Relaxed structures from a DFT study of the gas-phase insertion PtCl2(CO)2 + SiF2 → Pt(SiClF2)Cl(CO)2

They can include metastable forms and fragments. Learned potentials proposed many of the starting structures.

A free molecule (2 C, 2 Cl, 2 F, 2 O, 1 Pt and 1 Si atoms, singlet), relaxed in ωB97X-D3(BJ):
10
pbc="F F F"
Pt -0.633 0.507 0.4
C 0.5 2.062 0.182
O 1.137 2.983 0.065
C -1.717 -1.091 0.553
O -2.367 -2.005 0.652
Cl -2.25 1.787 1.542
F 1.91 0.125 -1.625
Si 0.954 -0.754 -0.699
F 0.304 -1.847 -1.661
Cl 2.164 -1.765 0.59

The reactants' complex (2 C, 2 Cl, 2 F, 2 O, 1 Pt and 1 Si atoms, singlet), relaxed in ωB97X-D3(BJ):
10
pbc="F F F"
Pt 0.415 -0.814 0.243
C 0.102 -2.118 -1.102
O -0.105 -2.912 -1.876
C 1.334 0.449 -0.876
O 1.923 1.156 -1.525
Cl 0.683 0.671 1.991
Cl -0.603 -2.301 1.636
F -0.38 2.524 -0.247
Si -1.26 2.323 1.121
F -2.109 1.023 0.634
